Relaxed point defects in Rh2Ge3Te3 (R-3)

Each is one defect in a periodic cell, named by the atoms that it adds and removes. Nearby atoms may have rearranged, and its site needn't be the most stable one. Unless it was free, the lattice is the bulk crystal's, which may come from another functional.

One interstitial H atom (Ge24HRh16Te24, charge -1), loosely relaxed in r2SCAN:
65
Lattice="-6.3521 -11.0022 0 -12.7043 0 0 0 -7.3348 -10.4029" pbc="T T T"
Te -11.808 -16.696 -10.387
Te -11.4 -12.9 -10.394
Te -7.25 -8.967 -10.359
Te -8.572 -16.005 -9.317
Te -13.635 -10.453 -9.314
Te -9.555 -6.594 -9.312
Rh -12.706 -14.673 -8.968
Rh -6.309 -14.67 -8.996
Rh -9.539 -9.22 -9.006
Rh -3.227 -9.158 -9.014
Ge -4.276 -13.373 -8.661
Ge -9.423 -11.632 -8.68
Ge -5.35 -8.032 -8.636
Ge -17.989 -16.539 -7.871
Ge -11.676 -9.174 -7.869
Ge -2.104 -7.332 -7.878
Ge -10.608 -14.691 -7.699
Ge -13.746 -12.862 -7.694
Ge -7.415 -5.473 -7.688
Ge -7.361 -13.979 -6.926
Ge -3.266 -10.389 -6.909
Ge -8.439 -8.632 -6.916
Rh -9.487 -12.86 -6.567
Rh -15.877 -12.793 -6.558
Rh -12.707 -7.344 -6.61
Rh -6.407 -7.354 -6.549
Te -11.794 -11.571 -6.256
Te -4.114 -6.022 -6.27
Te -9.493 -4.419 -6.24
Te -5.463 -13.03 -5.189
Te -8.538 -10.751 -5.194
Te -5.055 -9.219 -5.176
Te -14.033 -9.088 -5.157
Te -10.527 -7.574 -5.17
Te -13.586 -5.32 -5.184
H -6.008 -4.121 -4.592
Te -9.518 -13.876 -4.13
Te -14.916 -12.335 -4.132
Te -7.276 -6.794 -4.089
Rh -3.181 -5.5 -3.866
Rh -12.651 -10.971 -3.819
Rh -6.349 -11.006 -3.769
Rh -9.577 -5.47 -3.806
Ge -10.614 -9.69 -3.445
Ge -15.863 -7.895 -3.404
Ge -11.707 -4.363 -3.435
Ge -5.513 -4.902 -3.306
Ge -8.487 -3.629 -2.657
Ge -11.621 -12.808 -2.649
Ge -16.957 -11.022 -2.496
Ge -1.056 -1.807 -2.496
Ge -7.343 -9.217 -2.42
Ge -13.705 -10.316 -1.722
Ge -9.594 -6.724 -1.714
Ge -14.829 -4.967 -1.74
Rh -12.772 -3.693 -1.35
Rh -6.379 -3.6 -1.419
Rh -15.83 -9.229 -1.345
Rh -9.515 -9.125 -1.346
Te -5.441 -7.98 -1.016
Te -10.508 -2.329 -1.028
Te -3.131 -0.75 -1.033
Te -14.898 -7.098 -0.008
Te -7.62 -5.453 -0.024
Te -4.197 -3.931 -0.009

One interstitial H atom (Ge48HRh32Te48, charge +1), relaxed in r2SCAN:
129
Lattice="0 14.6696 5.2015 12.7043 -7.3348 5.2015 12.7043 7.3348 -5.2015" pbc="T T T"
Rh 15.881 5.443 -3.838
Rh 9.494 5.536 -3.836
Rh 12.745 11.014 -3.832
Ge 13.749 5.51 -2.682
Ge 10.608 7.347 -2.683
Ge 13.763 9.143 -2.687
Ge 9.447 4.292 -1.741
Ge 16.975 6.043 -1.74
Ge 11.684 11.681 -1.74
Rh 12.707 7.334 -1.414
Te 13.622 3.092 -1.063
Te 8.581 8.655 -1.058
Te 15.913 10.25 -1.063
Te 7.239 1.654 -0.01
Te 19.943 1.65 -0.012
Te 4.147 3.91 0.002
Te 16.855 3.903 0.002
Te 7.662 5.452 -0.004
Te 11.404 5.545 0.002
Te 20.362 5.451 -0.006
Te 14.907 7.097 0.004
Te 11.82 9.349 0.015
Te 13.587 12.646 -0.012
Te 10.501 14.91 0.003
Te 14.007 16.453 -0.004
Te 3.146 0.753 1.069
Te 15.851 0.755 1.069
Te 10.479 2.35 1.066
Te 23.177 2.353 1.063
Te 5.429 7.909 1.069
Te 18.142 7.905 1.063
Te 9.504 11.751 1.075
Te 16.829 13.354 1.063
Te 11.788 18.916 1.065
Rh 15.876 -1.883 1.369
Rh 9.486 -1.805 1.36
Rh 6.349 3.668 1.417
Rh 12.75 3.678 1.369
Rh 19.054 3.668 1.415
Rh 9.536 9.101 1.377
Rh 22.226 9.114 1.369
Rh 3.122 9.198 1.373
Rh 15.849 9.198 1.367
Rh 6.403 14.699 1.377
Rh 12.703 14.671 1.416
Rh 19.1 14.691 1.363
Ge 7.366 -0.674 1.74
Ge 20.073 -0.671 1.744
Ge 2.074 4.956 1.746
Ge 14.787 4.955 1.748
Ge 9.629 6.696 1.734
Ge 22.31 6.713 1.745
Ge 13.725 10.324 1.742
Ge 8.438 15.988 1.734
Ge 15.963 17.715 1.744
H 6.323 11.039 2.083
Ge 13.744 -1.825 2.514
Ge 10.607 0.003 2.52
Ge 13.766 1.807 2.514
Ge 7.427 9.041 2.545
Ge 20.093 9.176 2.514
Ge 16.963 11.01 2.517
Ge 4.113 11.05 2.546
Ge 20.11 12.815 2.514
Ge 7.52 12.913 2.541
Ge 5.292 1.86 2.691
Ge 18.001 1.861 2.693
Ge 8.451 3.654 2.683
Ge 21.15 3.662 2.688
Ge 5.297 5.485 2.681
Ge 18.015 5.488 2.692
Ge 11.662 12.853 2.682
Ge 14.801 14.66 2.686
Ge 11.668 16.502 2.684
Ge 9.444 -3.045 3.461
Ge 16.981 -1.286 3.459
Ge 11.69 4.34 3.462
Ge 3.069 7.943 3.456
Ge 15.8 7.951 3.46
Ge 10.648 9.698 3.456
Ge 23.325 9.713 3.459
Ge 18.043 15.346 3.465
Ge 5.339 15.373 3.461
Rh 6.354 11.004 3.675
Rh 6.305 -0.014 3.832
Rh 12.706 -0.001 3.787
Rh 19.015 -0.009 3.841
Rh 9.564 5.468 3.837
Rh 22.263 5.472 3.844
Rh 3.174 5.551 3.836
Rh 15.885 5.551 3.842
Rh 12.667 10.987 3.836
Rh 19.059 11.003 3.788
Rh 15.917 16.471 3.836
Rh 9.534 16.559 3.834
Te 13.619 -4.242 4.143
Te 8.578 1.313 4.137
Te 15.914 2.913 4.138
Te 19.968 6.76 4.143
Te 14.934 12.318 4.142
Te 22.26 13.919 4.132
Te 7.263 6.72 4.16
Te 2.193 12.344 4.162
Te 9.599 13.934 4.156
Te 11.395 -1.784 5.21
Te 14.901 -0.233 5.206
Te 11.81 2.015 5.21
Te 13.587 5.313 5.192
Te 10.505 7.57 5.203
Te 14.017 9.12 5.196
Te 5.043 9.22 5.183
Te 17.755 9.222 5.213
Te 8.553 10.766 5.177
Te 21.26 10.777 5.196
Te 5.465 13.022 5.192
Te 18.172 13.023 5.217
Te 9.492 4.419 6.272
Te 16.826 6.029 6.274
Te 11.788 11.576 6.264
Rh 12.701 7.335 6.616
Ge 13.692 2.984 6.932
Ge 8.432 8.627 6.944
Ge 15.963 10.388 6.948
Ge 11.637 5.527 7.887
Ge 14.797 7.347 7.881
Ge 11.666 9.161 7.89
Rh 12.657 3.656 9.036
Rh 15.915 9.145 9.041
Rh 9.532 9.225 9.033
